Relaxed structures: Fm-3m LuS(100) on Fm-3m MgS(100)

5 cells of LuS(100) on 5 of MgS(100), with [03-1] along [01-3]; the film is strained by −3.0% and −3.0% in the plane and +0.4% along its normal. The learned potential PET-MAD placed the film on the substrate, for up to three pairs of terminations. DFT then relaxed up to 6 Å on each side of the interface, with the rest of the substrate held and the rest of the film rigid, and the same atoms of each slab alone.

The interface (25 Lu, 35 Mg and 60 S atoms), relaxed in r2SCAN+rVV10:
120
Lattice="3.6629 7.3259 0 -7.3259 3.6629 0 0 0 43.2" pbc="T T F"
S -1.833 1.828 6.654
S -5.496 5.491 6.654
S -1.833 5.491 6.654
S 1.83 5.491 6.654
S -1.833 9.153 6.654
Mg -3.666 3.662 6.837
Mg -0.003 3.662 6.837
Mg -3.666 7.325 6.837
Mg -0.003 7.325 6.837
Mg 3.66 7.325 6.837
Mg -1.832 1.831 9.265
S -3.664 3.66 9.345
S -0.001 3.66 9.345
Mg -5.495 5.494 9.265
Mg -1.832 5.494 9.265
Mg 1.831 5.494 9.265
S -3.664 7.323 9.345
S -0.001 7.323 9.345
Mg -1.832 9.156 9.265
S -3.664 10.986 9.345
Mg 0 0 11.909
S -1.832 1.831 11.909
Mg -3.663 3.663 11.909
Mg 0 3.663 11.909
S -5.494 5.494 11.909
S -1.832 5.494 11.909
S 1.831 5.494 11.909
Mg -3.663 7.326 11.909
Mg 0 7.326 11.909
S -1.832 9.157 11.909
S 0 0 14.499
Mg -1.832 1.831 14.499
S -3.663 3.663 14.499
S 0 3.663 14.499
Mg -5.494 5.494 14.499
Mg -1.832 5.494 14.499
Mg 1.831 5.494 14.499
S -3.663 7.326 14.499
S 0 7.326 14.499
Mg -1.832 9.157 14.499
Mg 0 0 17.089
S -1.832 1.831 17.089
Mg -3.663 3.663 17.089
Mg 0 3.663 17.089
S -5.494 5.494 17.089
S -1.832 5.494 17.089
S 1.831 5.494 17.089
Mg -3.663 7.326 17.089
Mg 0 7.326 17.089
S -1.832 9.157 17.089
S -7.297 3.673 19.65
S -0.031 7.314 19.65
Mg -1.84 1.811 19.719
S -3.662 3.704 19.712
S -0.001 3.663 19.677
Mg -5.513 5.501 19.716
Mg -1.815 5.487 19.711
Mg 1.84 5.514 19.719
S -3.664 7.284 19.714
Mg -1.832 9.158 19.735
S -1.847 1.777 22.241
Mg -3.624 3.659 22.249
Mg 0 3.663 22.213
S 1.846 5.547 22.243
Mg -0.018 7.345 22.208
Mg -3.647 10.968 22.211
Mg -3.701 7.328 22.253
S -1.83 9.159 22.298
S -5.57 5.523 22.526
S -1.76 5.463 22.533
S -0.744 7.697 25.35
S -2.962 10.614 25.343
Lu 1.09 2.2 25.447
S -1.493 2.562 25.411
S 1.451 4.76 25.409
Lu -1.132 5.122 25.44
S -3.684 5.493 25.475
Lu 1.81 7.323 25.615
Lu -4.057 2.927 25.674
Lu -3.311 8.058 25.676
Lu -1.48 2.562 28.102
Lu 1.438 4.76 28.101
S -1.121 5.126 28.149
Lu -3.684 5.492 28.127
Lu -0.744 7.683 28.106
Lu -2.961 10.628 28.105
S 1.078 2.196 28.15
S -4.052 2.929 28.233
S 1.81 7.324 28.209
S -3.317 8.056 28.233
Lu 1.078 2.196 30.86
S -1.486 2.562 30.86
Lu -4.051 2.929 30.86
S 1.444 4.76 30.86
Lu -1.12 5.126 30.86
S -3.684 5.493 30.86
Lu 1.81 7.324 30.86
S -0.754 7.691 30.86
Lu -3.318 8.057 30.86
S -2.952 10.621 30.86
S 1.077 2.195 33.499
S -4.051 2.928 33.499
S -1.121 5.125 33.499
S 1.809 7.323 33.499
S -3.319 8.056 33.499
Lu -1.486 2.56 33.578
Lu 1.444 4.758 33.578
Lu -3.684 5.491 33.578
Lu -0.754 7.688 33.578
Lu -2.951 10.619 33.578
Lu 1.078 2.193 36.069
Lu -4.05 2.926 36.069
Lu -1.12 5.124 36.069
Lu 1.811 7.321 36.069
Lu -3.317 8.054 36.069
S -1.486 2.56 36.449
S 1.445 4.758 36.449
S -3.683 5.49 36.449
S -0.753 7.688 36.449
S -2.951 10.619 36.449

The strained slab of Fm-3m LuS(100) alone (25 Lu and 25 S atoms), relaxed in r2SCAN+rVV10:
50
Lattice="3.6629 7.3259 0 -7.3259 3.6629 0 0 0 25.6" pbc="T T F"
S -1.486 2.562 7.188
S 1.444 4.76 7.188
S -3.684 5.492 7.188
S -0.754 7.69 7.188
S -2.951 10.62 7.188
Lu 1.078 2.196 7.638
Lu -4.05 2.928 7.638
Lu -1.12 5.126 7.638
Lu 1.81 7.324 7.638
Lu -3.318 8.056 7.638
Lu -1.486 2.562 10.003
Lu 1.444 4.76 10.003
Lu -3.684 5.492 10.003
Lu -0.754 7.69 10.003
Lu -2.951 10.62 10.003
S 1.078 2.196 10.189
S -4.05 2.928 10.189
S -1.12 5.126 10.189
S 1.81 7.324 10.189
S -3.318 8.056 10.189
Lu 1.078 2.197 12.803
S -1.486 2.563 12.803
Lu -4.05 2.929 12.803
S 1.444 4.761 12.803
Lu -1.12 5.127 12.803
S -3.684 5.493 12.803
Lu 1.81 7.325 12.803
S -0.754 7.691 12.803
Lu -3.318 8.057 12.803
S -2.951 10.621 12.803
S 1.077 2.195 15.441
S -4.051 2.928 15.441
S -1.121 5.126 15.441
S 1.81 7.324 15.441
S -3.319 8.056 15.441
Lu -1.486 2.561 15.52
Lu 1.444 4.759 15.52
Lu -3.684 5.491 15.52
Lu -0.753 7.689 15.52
Lu -2.951 10.619 15.52
Lu 1.078 2.194 18.011
Lu -4.05 2.926 18.011
Lu -1.119 5.124 18.011
Lu 1.811 7.322 18.011
Lu -3.317 8.055 18.011
S -1.485 2.561 18.392
S 1.445 4.758 18.392
S -3.683 5.491 18.392
S -0.753 7.689 18.392
S -2.951 10.619 18.392
